Relaxed crystal structures

Pt2ZnGa (P4/mmm), relaxed in r2SCAN:
{"group": "P4/mmm", "cell": {"a": 4.007, "c": 3.602}, "sites": [["Pt", "2e", 0, 0.5, 0.5], ["Zn", "1a", 0, 0, 0], ["Ga", "1c", 0.5, 0.5, 0]]}

ZnGa3 (Pm-3m), relaxed in r2SCAN:
{"group": "Pm-3m", "cell": {"a": 4.073}, "sites": [["Zn", "1a", 0, 0, 0], ["Ga", "3c", 0, 0.5, 0.5]]}

Zn3Ga (Pm-3m), relaxed in PBEsol:
{"group": "Pm-3m", "cell": {"a": 3.907}, "sites": [["Ga", "1a", 0, 0, 0], ["Zn", "3c", 0, 0.5, 0.5]]}

Zn3Ga (P63/mmc), relaxed in PBEsol:
{"group": "P6_3/mmc", "cell": {"a": 5.284, "c": 5.006}, "sites": [["Ga", "2c", "1/3", "2/3", 0.25], ["Zn", "6h", 0.8341, 0.6682, 0.25]]}

Pt6ZnGa (Fm-3m), relaxed in r2SCAN:
{"group": "Fm-3m", "cell": {"a": 7.818}, "sites": [["Zn", "4a", 0, 0, 0], ["Ga", "4b", 0.5, 0.5, 0.5], ["Pt", "24d", 0, 0.25, 0.25]]}

Pt12ZnGa3 (Im-3m), relaxed in PBEsol:
{"group": "Im-3m", "cell": {"a": 7.774}, "sites": [["Zn", "2a", 0, 0, 0], ["Ga", "6b", 0, 0.5, 0.5], ["Pt", "24h", 0, 0.25, 0.25]]}

Pt3ZnGa8 (Pm-3m), relaxed in PBEsol:
{"group": "Pm-3m", "cell": {"a": 5.932}, "sites": [["Zn", "1a", 0, 0, 0], ["Pt", "3c", 0, 0.5, 0.5], ["Ga", "8g", 0.251, 0.251, 0.251]]}
